Relaxed structures: amorphous SiO2/HfO2 with an oxide layer of 75% Nb and 25% Ti

Each slab has the added oxide between SiO2 below and HfO2 above. Learned potentials melted, quenched and relaxed it. DFT then relaxed only its middle, for up to 12 steps.

A slab (Hf24Nb6O115Si24Ti2), relaxed in r2SCAN:
171
Lattice="10.5 0 0 0 10.5 0 0 0 29" pbc="T T F"
O 6.755 5.609 5.037
O 3.919 6.022 5.027
O 9.316 6.219 5.044
O 10.026 8.776 5.043
O 8.464 3.611 5.211
O 1.366 6.71 5.21
O 8.96 0.891 5.426
Si 8.218 5.173 5.61
Si 10.4 7.28 5.611
O 2.693 2.35 5.724
Si 5.292 5.45 5.71
O 5.055 3.831 5.778
O 0.951 0.298 5.891
Si 9.948 10.167 5.894
Si 8.991 2.382 6.13
Si 2.692 6.386 6.061
O 4.995 1.237 6.418
Si 4.161 2.634 6.396
O 0.071 2.704 6.403
Si 1.38 1.749 6.489
O 3.12 7.67 6.955
O 5.299 9.043 7.03
O 5.401 6.365 7.077
O 2.547 5.173 7.154
O 8.339 5.241 7.229
O 10.437 7.407 7.242
O 9.418 9.768 7.392
Si 5.199 0.071 7.544
O 8.08 2.36 7.484
Si 4.609 7.704 7.613
O 3.86 3.095 7.918
O 1.715 1.569 8.053
Si 9.597 8.398 8.242
O 6.625 0.3 8.252
O 3.906 0.121 8.523
Si 3.162 4.442 8.482
O 8.208 7.57 8.511
Si 7.288 1.694 8.749
Si 8.342 5.941 8.67
Si 2.592 0.746 9.137
O 4.857 7.644 9.18
O 6.86 5.632 9.336
O 6.134 2.605 9.434
O 4.278 5.161 9.394
O 1.97 4.143 9.555
O 10.239 8.608 9.678
O 9.405 5.543 9.841
Si 5.436 6.237 9.78
O 1.841 10.037 9.832
O 8.295 1.308 9.982
O 0.423 2.045 10.105
O 3.046 1.862 10.253
Si 1.732 2.859 10.511
Si 0.706 9.354 10.735
Ti 5.303 2.526 11.116
O 5.48 6.595 11.327
Nb 9.48 1.664 11.364
Si 9.498 5.191 11.464
O 9.519 3.584 11.593
O 1.433 8.242 11.627
O 10.364 10.438 11.587
O 5.582 0.901 11.782
O 1.553 2.994 12.109
O 4.037 3.373 12.134
O 0.339 5.922 12.104
O 6.667 3.214 12.194
O 8.089 5.551 12.268
O 3.15 6.466 12.508
Si 1.569 6.943 12.572
Si 4.772 6.534 12.769
O 8.496 1.437 12.979
Si 6.995 4.575 13.046
Si 2.801 3.059 13.144
Nb 6.65 0.929 13.383
O 5.549 5.237 13.39
O 7.023 9.673 13.53
O 5.298 7.74 13.717
O 2.969 1.691 14.002
O 2.458 4.329 14.088
O 1.375 7.454 14.111
O 7.618 4.163 14.476
O 5.418 1.204 14.682
O 8.75 8.105 14.83
Nb 6.877 8.163 14.837
O 9.494 5.616 15.495
O 3.872 6.468 15.587
Hf 10.448 7.323 15.592
O 3.635 9.764 15.617
Si 8.023 5.088 15.743
Nb 3.636 1.439 15.821
O 4.371 3.326 15.757
Nb 3.134 4.781 15.798
O 6.899 6.319 15.849
Ti 2.844 8.208 15.774
O 7.328 2.246 16.142
O 1.179 9.002 16.104
O 1.457 5.949 16.227
O 6.431 9.252 16.172
O 2.095 2.546 16.262
O 7.961 4.528 17.302
O 4.961 1.298 17.522
O 2.574 0.599 17.701
Nb 6.659 2.453 17.694
O 2.667 7.83 17.736
O 2.904 4.531 17.768
O 0.024 7.573 17.819
O 7.871 7.69 17.921
O 10.494 0.701 17.97
O 0.271 4.17 18.047
O 5.57 4.194 18.021
O 5.324 7.644 18.026
O 7.467 0.615 18.124
Hf 1.262 2.346 18.101
Hf 6.594 6.013 18.171
Hf 6.671 9.283 18.241
Hf 1.307 9.489 18.165
Hf 1.399 5.938 18.265
O 8.037 2.644 19.207
Hf 9.062 0.737 19.43
Hf 3.953 0.806 19.361
Hf 4.1 4.199 19.436
Hf 9.269 4.218 19.408
Hf 9.209 7.67 19.444
Hf 3.915 7.761 19.443
O 2.732 2.507 19.463
O 8.037 5.852 19.604
O 2.772 9.512 19.632
O 2.809 6.055 19.712
O 8.086 9.389 19.748
O 0.074 9.369 19.819
O 5.3 9.603 19.762
O 5.24 2.419 19.909
O 10.466 2.422 19.903
O 5.332 5.941 19.885
O 0.061 5.989 19.89
O 4.143 0.712 21.54
O 9.393 0.717 21.537
O 4.147 4.213 21.54
O 9.396 4.218 21.539
O 4.149 7.718 21.543
O 9.4 7.71 21.54
O 1.418 0.712 21.733
O 6.667 0.713 21.736
O 1.421 4.213 21.735
O 6.671 4.214 21.734
O 1.426 7.712 21.734
O 6.674 7.711 21.736
Hf 0.304 2.463 22.021
Hf 5.553 2.464 22.024
Hf 0.306 5.963 22.024
Hf 5.557 5.962 22.024
Hf 0.306 9.461 22.02
Hf 5.554 9.461 22.025
Hf 2.889 0.711 23.122
Hf 8.138 0.713 23.122
Hf 2.889 4.21 23.124
Hf 8.141 4.213 23.123
Hf 2.892 7.711 23.125
Hf 8.143 7.712 23.124
O 1.74 2.46 23.55
O 4.18 2.462 23.492
O 9.431 2.465 23.49
O 4.184 5.96 23.493
O 9.434 5.962 23.496
O 1.741 9.461 23.549
O 4.184 9.463 23.498
O 9.433 9.465 23.488
O 6.99 2.465 23.551
O 1.742 5.963 23.554
O 6.994 5.962 23.553
O 6.992 9.461 23.55

A slab (Hf24Nb6O115Si24Ti2), relaxed in r2SCAN:
171
Lattice="10.5 0 0 0 10.5 0 0 0 30" pbc="T T F"
O 10.09 9.16 5.443
O 9.346 1.275 5.527
O 10.116 6.56 5.512
O 9.196 4.045 5.659
O 2.081 8.043 5.752
Si 0.441 7.893 6.024
O 7.469 5.895 6.193
Si 9.2 10.285 6.219
Si 9.087 5.543 6.304
O 4.703 9.292 6.343
O 7.614 9.796 6.315
Si 9.341 2.633 6.448
O 5.853 1.203 6.509
O 4.55 5.86 6.499
Si 3.198 8.731 6.824
Si 6.062 10.117 6.854
O 5.995 3.833 6.97
Si 6.083 5.442 6.966
O 0.166 2.857 7.35
O 8.076 2.392 7.427
O 2.293 9.936 7.419
Si 6.465 2.39 7.452
O 10.027 10.475 7.624
Si 3.392 6.002 7.701
O 0.282 7.858 7.666
O 1.754 5.787 7.767
O 9.614 5.577 7.88
O 3.493 7.612 7.977
Si 1.002 10.329 8.318
O 6.267 6.156 8.409
Si 0.398 6.431 8.476
O 6.15 9.936 8.471
O 3.85 4.76 8.67
O 1.461 1.271 8.9
Si 0.568 2.601 8.892
O 6.029 2.026 8.97
O 8.264 7.951 9.267
O 1.564 3.72 9.58
Si 6.97 6.959 9.591
Si 6.27 0.557 9.69
O 0.788 9.483 9.737
O 9.695 2.566 9.75
Si 3.041 4.284 10.008
O 0.059 6.654 10.033
O 5.785 7.758 10.278
O 7.649 0.906 10.48
Si 9.095 7.221 10.507
O 7.891 6.095 10.672
O 2.991 5.692 10.794
O 5.288 10.335 10.786
Si 8.951 1.754 10.937
O 3.862 3.227 10.922
Si 0.772 10.213 11.188
O 3.548 8.279 11.333
Si 5.118 8.787 11.305
O 2.153 0.47 11.443
O 9.977 0.619 11.397
O 9.182 8.204 11.777
Si 3.063 6.83 11.926
O 8.721 2.769 12.189
O 1.52 6.885 12.395
Si 4.183 3.01 12.508
O 9.975 5.114 12.698
O 0.719 9.404 12.663
O 5.794 8.566 12.762
O 3.996 1.452 12.938
O 5.738 3.307 12.923
O 4.007 6.475 13.197
Si 9.798 8.709 13.202
Nb 2.71 0.144 13.276
Si 9.243 3.79 13.333
O 3.205 3.937 13.395
Si 0.501 6.167 13.389
O 3.532 9.199 13.931
O 10.14 7.364 14.044
O 8.906 9.628 14.154
O 10.367 3.164 14.337
O 7.984 4.224 14.289
Nb 5.211 7.857 14.478
Ti 6.311 3.349 14.644
O 1.342 5.466 14.575
O 1.793 0.89 14.682
Nb 3.397 5.215 14.905
O 6.594 6.7 14.958
O 5.505 1.709 15.156
O 5.094 4.478 15.222
O 3.891 6.894 15.628
O 5.663 9.217 15.656
Ti 0.636 4.003 15.771
Nb 8.745 9.652 16.148
O 2.595 4.257 16.321
Hf 7.977 5.88 16.256
O 8.616 7.814 16.321
O 7.336 0.324 16.369
O 9.834 4.999 16.435
Nb 5.273 0.492 16.523
O 10.401 10.341 16.472
Hf 1.773 0.728 16.666
O 3.491 9.932 16.683
O 7.09 3.99 16.768
O 0.686 2.55 17.004
O 3.438 1.858 17.195
O 5.946 1.859 17.779
O 7.551 6.401 18.188
Hf 3.226 3.437 18.442
O 5.036 4.561 18.412
O 8.327 9.516 18.425
O 1.683 10.115 18.413
Nb 6.665 3.383 18.537
O 5.354 9.96 18.481
O 1.492 4.73 18.555
Hf 3.428 8.967 18.57
Hf 0.014 3.313 18.849
O 8.572 3.942 18.831
O 4.913 7.46 18.867
Hf 6.79 8.271 18.963
O 2.371 7.513 19.346
O 10.042 1.472 19.444
O 1.824 2.389 19.547
O 4.433 2.438 19.781
O 10.069 6.86 19.814
O 7.175 1.735 19.907
Hf 8.606 0.214 20.011
Hf 8.522 5.723 20.033
Hf 1.371 0.521 20.115
Hf 5.346 0.796 20.091
Hf 5.111 5.801 20.067
Hf 1.371 6.035 20.076
O 6.662 4.455 20.433
O 3.394 10.065 20.384
O 3.322 4.924 20.489
O 6.925 7.027 20.506
O 10.325 4.425 20.601
O 6.827 9.681 20.585
O 10.332 9.787 20.647
O 1.571 0.467 22.207
O 5.082 0.462 22.212
O 8.582 0.467 22.209
O 1.566 5.715 22.204
O 5.082 5.712 22.206
O 8.57 5.717 22.207
O 1.571 3.191 22.398
O 5.074 3.186 22.396
O 8.572 3.19 22.4
O 1.577 8.441 22.394
O 5.079 8.439 22.399
O 8.578 8.44 22.404
Hf 3.323 4.305 22.685
Hf 6.823 4.309 22.69
Hf 10.32 4.309 22.688
Hf 3.328 9.557 22.691
Hf 6.83 9.557 22.693
Hf 10.327 9.562 22.691
Hf 1.572 1.724 23.789
Hf 5.075 1.724 23.791
Hf 8.574 1.724 23.791
Hf 1.574 6.975 23.784
Hf 5.076 6.971 23.788
Hf 8.576 6.972 23.792
O 3.324 5.682 24.15
O 3.324 0.433 24.158
O 6.831 0.434 24.162
O 10.327 0.433 24.165
O 3.323 2.873 24.216
O 6.82 2.875 24.22
O 10.322 2.876 24.218
O 6.825 5.682 24.164
O 10.321 5.683 24.16
O 3.324 8.122 24.216
O 6.824 8.124 24.221
O 10.33 8.125 24.218

A slab (Hf24Nb6O115Si24Ti2), relaxed in r2SCAN:
171
Lattice="10.5 0 0 0 10.5 0 0 0 30" pbc="T T F"
O 8.869 8.301 5.483
O 10.175 5.834 5.604
O 0.759 0.532 5.74
O 6.502 7.397 5.73
O 6.655 10.052 5.733
O 0.396 3.266 5.786
O 6.299 2.237 5.869
O 8.28 4 5.884
O 0.887 8.255 6.045
Si 7.415 8.677 6.127
Si 10.03 7.358 6.171
Si 9.808 4.388 6.279
O 5.803 4.938 6.282
Si 6.811 3.659 6.476
Si 0.844 1.93 6.591
Si 6.358 0.833 6.714
Si 0.954 9.727 6.726
Si 6.037 6.415 6.925
O 2.39 1.992 7.154
O 4.859 0.7 7.43
O 2.43 9.941 7.394
O 7.738 0.859 7.613
O 4.779 7.23 7.567
O 9.678 7.114 7.734
O 10.159 9.803 7.748
O 10.222 1.77 7.79
O 7.6 8.695 7.77
Si 3.263 0.778 7.864
O 9.866 4.404 7.893
O 6.827 3.411 8.072
O 7.197 6.24 8.084
Si 9.21 0.554 8.26
Si 8.287 7.394 8.502
O 2.878 5.903 8.634
O 4.265 3.652 8.891
Si 3.914 7.117 8.91
Si 5.818 3.431 9.296
O 1.458 3.776 9.326
Si 10.366 4.192 9.432
Si 2.924 4.463 9.411
O 2.983 8.323 9.405
O 3.275 0.874 9.49
O 9.175 0.514 9.869
O 5.973 1.965 9.919
O 8.613 7.55 10.068
O 9.458 3.091 10.239
O 4.82 6.739 10.202
O 6.311 4.528 10.38
O 10.256 5.55 10.352
O 0.693 8.015 10.689
Si 9.917 7.037 10.92
Si 2.266 8.289 10.873
Si 9.159 1.676 11.009
O 3.227 4.758 10.984
Si 3.388 0.58 11.085
Si 6.098 1.671 11.5
Si 4.015 6.088 11.476
O 2.663 9.7 11.48
O 4.922 0.555 11.687
O 7.701 1.48 11.738
O 2.445 1.626 11.882
O 2.905 7.18 11.899
Si 6.178 4.483 11.99
O 10.3 1.51 12.144
O 5.65 2.991 12.351
O 5.132 5.611 12.54
O 9.56 7.175 12.499
O 7.631 4.777 12.621
Si 1.22 1.336 12.912
O 1.161 10.376 13.653
O 1.526 2.429 14.089
Si 9.418 7.573 14.066
Nb 8.244 4.252 14.338
O 7.547 2.563 14.379
O 10.022 3.93 14.429
O 8.529 8.893 14.442
O 8.61 6.338 14.798
O 0.348 7.766 14.852
O 4.839 1.825 15.153
O 3.266 10.281 15.439
Nb 1.393 9.779 15.475
Nb 0.989 3.289 15.686
Ti 6.353 2.332 15.863
O 7.036 4.518 15.875
O 1.356 5.094 15.86
O 7.21 0.643 16.038
O 10.099 10.319 16.12
Nb 8.225 9.634 16.217
O 1.545 1.038 16.461
Nb 3.583 1.26 16.625
O 6.848 8.268 16.701
O 1.884 8.38 16.71
O 10.095 2.725 16.814
Hf 7.77 6.258 16.803
Hf 0.53 6.722 16.774
O 2.741 3.054 16.885
O 9.288 7.844 17.11
O 9.433 5.369 17.379
O 5.381 2.413 17.491
Ti 10.399 0.99 18.001
O 8.711 10.216 18.11
O 3.535 0.16 18.157
O 7.549 3.78 18.527
O 6.904 6.335 18.539
O 1.021 4.928 18.618
O 4.134 7.687 18.568
Hf 5.993 8.429 18.608
O 6.012 10.391 18.627
O 0.838 7.439 18.716
O 0.77 10.034 18.689
Hf 9.656 3.719 18.782
O 4.32 4.768 18.776
O 0.93 2.334 18.944
Hf 2.55 3.567 18.968
Hf 2.478 8.777 18.953
O 9.067 1.787 19.174
Nb 5.883 3.452 19.221
Hf 9.716 8.688 19.181
O 7.732 8.479 19.598
O 3.95 2.423 19.795
Hf 7.725 0.331 20.075
Hf 4.529 0.553 20.175
O 6.375 1.963 20.252
Hf 4.199 6.17 20.3
Hf 0.824 6.033 20.352
Hf 7.569 6.545 20.492
O 9.572 7.107 20.489
O 2.495 7.255 20.477
O 9.655 4.562 20.589
O 5.76 7.38 20.584
O 2.957 9.848 20.564
O 2.511 4.673 20.738
O 6.087 4.779 20.701
O 9.442 9.925 20.737
O 6.047 9.928 20.901
O 0.807 0.586 22.401
O 4.311 0.581 22.4
O 7.815 0.585 22.404
O 0.811 5.837 22.413
O 4.313 5.831 22.41
O 7.818 5.834 22.409
O 0.814 3.309 22.609
O 4.31 3.305 22.598
O 7.815 3.308 22.603
O 0.815 8.556 22.601
O 4.316 8.554 22.595
O 7.819 8.557 22.598
Hf 2.563 4.423 22.896
Hf 6.063 4.422 22.89
Hf 9.565 4.425 22.897
Hf 2.565 9.671 22.88
Hf 6.067 9.672 22.884
Hf 9.566 9.676 22.887
Hf 0.812 1.834 23.991
Hf 4.311 1.834 23.986
Hf 7.813 1.836 23.99
Hf 0.815 7.09 23.996
Hf 4.316 7.088 23.99
Hf 7.817 7.088 23.991
O 2.561 0.54 24.352
O 6.062 0.541 24.357
O 9.563 0.543 24.361
O 2.565 2.982 24.423
O 6.059 2.982 24.413
O 9.562 2.985 24.423
O 2.565 5.795 24.367
O 6.068 5.792 24.361
O 9.564 5.795 24.371
O 2.568 8.237 24.414
O 6.066 8.234 24.412
O 9.566 8.239 24.418

A slab (Hf24Nb6O115Si24Ti2), relaxed in r2SCAN:
171
Lattice="10.5 0 0 0 10.5 0 0 0 30" pbc="T T F"
O 4.819 0.511 5.465
O 2.461 5.691 5.629
O 5.513 8.206 5.617
O 1.726 8.403 5.732
O 7.354 10.024 5.733
O 10.147 10.12 5.705
O 2.208 0.648 5.793
O 3.628 3.132 5.819
O 5.112 5.533 5.806
O 7.657 6.452 5.77
O 10.402 6.494 5.999
Si 3.611 1.467 6.142
Si 5.764 9.775 6.06
Si 3.704 4.766 6.232
Si 6.106 6.777 6.209
Si 1.202 9.896 6.212
Si 1.471 6.856 6.266
Si 8.765 9.824 6.55
Si 8.962 6.721 6.741
O 8.879 8.307 7.146
O 8.666 0.412 7.739
O 3.866 1.414 7.742
O 5.441 9.821 7.667
O 6.324 6.992 7.814
O 1.096 9.805 7.816
O 8.414 3.063 7.887
O 3.632 4.993 7.852
O 1.766 6.825 7.876
O 8.94 5.704 8.02
Si 7.987 1.631 8.536
Si 5.03 0.634 8.559
O 6.371 1.542 8.609
Si 3.048 6.274 8.697
Si 8.961 4.293 8.817
O 4.09 7.516 8.895
O 0.04 3.918 9.178
Si 5.656 7.31 9.241
Si 0.832 10.259 9.373
O 0.839 1.409 9.477
O 4.3 0.373 9.949
Si 1.212 2.926 9.948
O 8.555 1.714 10.028
O 2.899 2.702 9.998
O 2.51 5.722 10.118
O 6.264 8.542 10.082
O 9.885 9.939 10.062
O 8.034 4.523 10.152
O 5.827 5.991 10.159
O 1.851 9.446 10.364
Si 3.625 1.535 10.899
Si 9.021 0.484 10.961
Si 6.727 4.992 11.026
O 0.037 6.109 11.107
Si 1.466 5.358 11.294
O 1.175 3.746 11.366
O 7.652 10.298 11.443
O 8.345 7.813 11.523
Si 7.073 8.806 11.468
O 5.772 3.871 11.608
O 2.464 0.909 11.85
O 4.869 1.705 11.899
Si 2.256 9.799 11.915
O 9.779 1.182 12.199
Nb 9.101 6.269 12.344
O 7.308 5.642 12.392
O 3.644 9.112 12.405
Si 5.786 2.712 12.745
O 2.052 5.859 12.706
O 6.15 8.714 12.796
O 9.477 4.169 12.953
O 1.144 9.43 13.03
O 7.361 2.301 13.059
Nb 9.191 2.493 13.505
Si 4.822 9.316 13.51
O 9.518 6.948 13.923
O 4.884 0.281 14.174
O 5.119 2.975 14.188
O 0.448 1.276 14.516
Nb 2.148 5.643 14.59
Ti 0.816 9.958 14.744
O 4.011 5.578 14.899
O 4.552 8.387 14.86
O 1.22 4.107 15.095
O 9.727 9.246 15.113
Ti 4.557 1.706 15.444
O 9.065 2.729 15.407
O 1.46 7.01 15.422
O 2.856 1.99 15.835
Nb 8.953 7.595 15.845
O 2.362 9.566 15.788
O 7.108 7.459 15.923
Hf 0.966 2.414 16.131
O 9.359 5.768 16.135
Hf 5.328 6.25 16.136
Si 3.877 9.145 16.185
O 6.653 4.69 16.483
Hf 8.616 4.159 16.753
O 4.604 10.479 16.807
O 5.317 2.38 16.987
O 0.145 0.736 17.164
O 4.361 7.954 17.242
O 9.529 8.048 17.529
O 10.464 3.586 17.555
O 4.491 5.391 17.715
Hf 5.836 4.067 18.358
Hf 5.33 0.92 18.532
O 8.143 4.254 18.746
O 6.949 2.058 18.773
O 1.679 2.182 18.761
O 1.472 9.411 18.812
O 6.328 9.494 18.944
Nb 0.391 0.598 18.951
O 0.299 5.801 19.042
O 6.524 6.074 18.955
Hf 5.37 7.687 19.07
Hf 0.087 7.808 19.245
O 4.487 2.829 19.403
Nb 0.183 3.991 19.477
O 9.51 9.881 19.624
O 9.752 2.049 19.711
O 3.896 0.392 19.902
O 3.88 7.846 20.197
O 8.95 7.499 20.305
Hf 2.871 2.228 20.391
Hf 7.935 2.542 20.442
Hf 7.898 5.767 20.431
Hf 2.648 9.304 20.508
Hf 7.756 9.345 20.464
O 1.591 3.867 20.744
O 1.481 0.644 20.87
O 6.641 4.114 20.876
O 9.357 4.286 20.85
O 6.57 7.681 20.907
O 1.216 7.905 20.921
O 7.015 0.688 20.951
O 2.627 2.392 22.556
O 7.88 2.393 22.574
O 2.623 5.891 22.556
O 7.875 5.896 22.573
O 2.628 9.405 22.557
O 7.884 9.402 22.575
O 0.098 2.392 22.761
O 5.354 2.395 22.766
O 0.095 5.891 22.757
O 5.349 5.896 22.76
O 0.1 9.394 22.762
O 5.355 9.397 22.765
Hf 1.215 0.644 23.043
Hf 1.211 4.142 23.04
Hf 1.21 7.643 23.039
Hf 6.469 0.646 23.06
Hf 6.465 4.145 23.056
Hf 6.464 7.645 23.057
Hf 3.874 2.394 24.147
Hf 3.873 5.894 24.144
Hf 3.877 9.397 24.145
Hf 9.132 2.39 24.157
Hf 9.129 5.89 24.156
Hf 9.134 9.393 24.157
O 2.584 0.649 24.518
O 7.838 0.645 24.536
O 2.58 4.146 24.513
O 7.834 4.144 24.53
O 2.581 7.646 24.508
O 7.834 7.645 24.53
O 5.024 0.644 24.579
O 10.281 0.641 24.577
O 5.02 4.147 24.574
O 10.277 4.141 24.575
O 5.019 7.645 24.576
O 10.277 7.639 24.572

A slab (Hf24Nb6O115Si24Ti2), relaxed in r2SCAN:
171
Lattice="10.5 0 0 0 10.5 0 0 0 30" pbc="T T F"
O 3.032 5.545 5.493
O 1.016 7.548 5.528
O 3.666 2.724 5.57
O 10.329 9.98 5.718
O 8.821 7.913 5.794
O 6.169 8.656 5.918
O 4.324 0.111 5.954
O 1.853 0.997 6.101
O 9.912 2.078 6.214
O 6.963 6.157 6.158
Si 2.386 6.914 6.175
O 3.54 8.05 6.156
Si 10.304 8.427 6.196
Si 3.625 4.202 6.259
Si 3.38 1.358 6.421
Si 0.332 0.782 6.537
Si 7.364 7.682 6.462
Si 4.714 9.126 6.499
O 7.902 3.769 6.646
O 5.187 4.408 6.627
O 10.488 4.592 6.938
Si 6.7 4.818 7.004
Si 9.413 3.357 7.082
O 2.556 3.998 7.483
O 1.871 6.428 7.659
O 10.494 8.426 7.827
Si 1.29 4.928 7.895
O 3.558 1.579 8.028
O 0.295 0.471 8.14
O 7.48 7.823 8.061
O 4.841 9.188 8.101
O 9.469 2.91 8.643
O 6.757 5.049 8.615
Si 10.331 9.633 8.916
O 4.723 3.605 9.242
O 8.777 9.799 9.301
Si 4.196 2.089 9.412
O 0.843 4.506 9.415
Si 7.763 8.548 9.463
Si 5.098 9.802 9.574
O 5.296 0.911 9.678
Si 5.593 4.883 9.729
O 4.432 6.038 9.835
Si 10.084 3.592 9.98
O 6.428 9.107 10.143
O 0.755 9.252 10.166
O 8.424 7.506 10.488
O 8.989 4.578 10.626
O 3.906 9.336 10.558
O 3.19 2.176 10.673
O 1.936 6.924 10.736
O 10.421 2.456 11.093
O 6.391 4.817 11.134
Si 3.356 6.163 11.064
Si 1.132 8.209 11.32
O 3.05 4.698 11.633
Si 7.886 4.739 11.8
Si 3.127 3.113 12.01
O 4.078 7.162 12.137
Si 8.707 7.549 12.086
Si 3.819 8.768 12.071
O 10.313 7.886 12.222
O 2.195 8.953 12.368
Si 0.392 1.959 12.588
O 8.291 6.092 12.62
O 0.427 0.355 12.757
O 1.82 2.669 12.811
O 7.926 3.578 12.871
O 7.786 8.607 12.889
O 4.398 2.917 12.971
O 4.833 9.492 13.075
O 10.014 2.507 13.853
Ti 6.314 8.849 13.975
Ti 1.019 9.633 14.088
O 6.577 2.227 14.408
O 1.359 7.834 14.581
Nb 8.356 2.936 14.666
Nb 4.963 3.055 14.828
O 5.59 7.396 14.804
O 2.129 0.016 15.131
O 5.318 4.857 15.073
O 6.753 10.058 15.195
O 3.074 2.834 15.375
O 10.193 9.969 15.396
O 8.417 4.556 15.629
O 1.022 4.94 15.694
O 8.537 1.429 15.905
O 8.38 8.101 15.935
Hf 1.682 6.862 16.186
Nb 4.966 6.379 16.259
Nb 8.345 10 16.284
O 3.248 5.434 16.576
O 5.436 2.624 16.657
Nb 2.009 3.689 16.66
O 3.723 7.803 16.674
Hf 1.05 0.249 16.814
Hf 8.54 6.244 16.819
O 0.624 2.27 17.127
O 10.412 6.759 17.224
O 6.498 6.766 17.327
O 1.462 8.695 17.325
O 3.276 3.037 18.037
O 7.551 9.912 18.017
O 9.912 10.1 17.986
Si 4.884 3.033 18.106
O 2.381 0.155 18.38
O 1.132 4.461 18.424
O 5.283 4.619 18.421
O 8.7 4.851 18.402
Hf 3.241 8.669 18.52
O 5.011 9.68 18.58
Hf 9.941 3.164 18.767
O 8.512 7.521 18.762
Hf 0.023 8.139 18.835
O 8.332 2.001 18.958
Hf 6.524 8.312 18.965
O 5.535 2.072 19.215
O 1.958 7.228 19.231
O 4.672 7.185 19.244
Hf 8.764 0.296 19.695
O 0.078 1.614 19.928
Hf 1.465 5.478 20.09
Nb 5.219 5.519 20.121
Hf 4.915 0.501 20.153
Hf 8.507 5.824 20.169
Hf 1.781 0.656 20.25
O 10.322 6.732 20.329
O 6.753 6.896 20.439
O 10.415 9.519 20.45
O 3.42 4.837 20.532
O 3.265 9.526 20.538
O 6.884 9.79 20.481
O 3.338 1.676 20.634
O 10.204 4.233 20.558
O 6.797 4.457 20.605
O 1.584 0.235 22.229
O 5.091 0.237 22.224
O 8.594 0.231 22.233
O 1.58 5.482 22.23
O 5.089 5.482 22.226
O 8.585 5.481 22.229
O 1.584 2.958 22.418
O 5.087 2.961 22.419
O 8.585 2.953 22.418
O 1.588 8.21 22.421
O 5.092 8.212 22.409
O 8.594 8.207 22.421
Hf 3.335 4.078 22.711
Hf 6.838 4.078 22.713
Hf 10.333 4.077 22.711
Hf 3.341 9.329 22.707
Hf 6.845 9.33 22.707
Hf 10.341 9.33 22.718
Hf 1.586 1.493 23.81
Hf 5.088 1.495 23.808
Hf 8.587 1.493 23.814
Hf 1.585 6.744 23.81
Hf 5.088 6.747 23.803
Hf 8.587 6.742 23.811
O 3.343 0.205 24.175
O 6.839 0.206 24.177
O 10.341 0.204 24.19
O 3.336 2.646 24.238
O 6.836 2.647 24.242
O 10.335 2.645 24.239
O 3.336 5.457 24.175
O 6.838 5.456 24.181
O 10.335 5.453 24.181
O 3.341 7.896 24.232
O 6.836 7.897 24.233
O 10.338 7.895 24.246
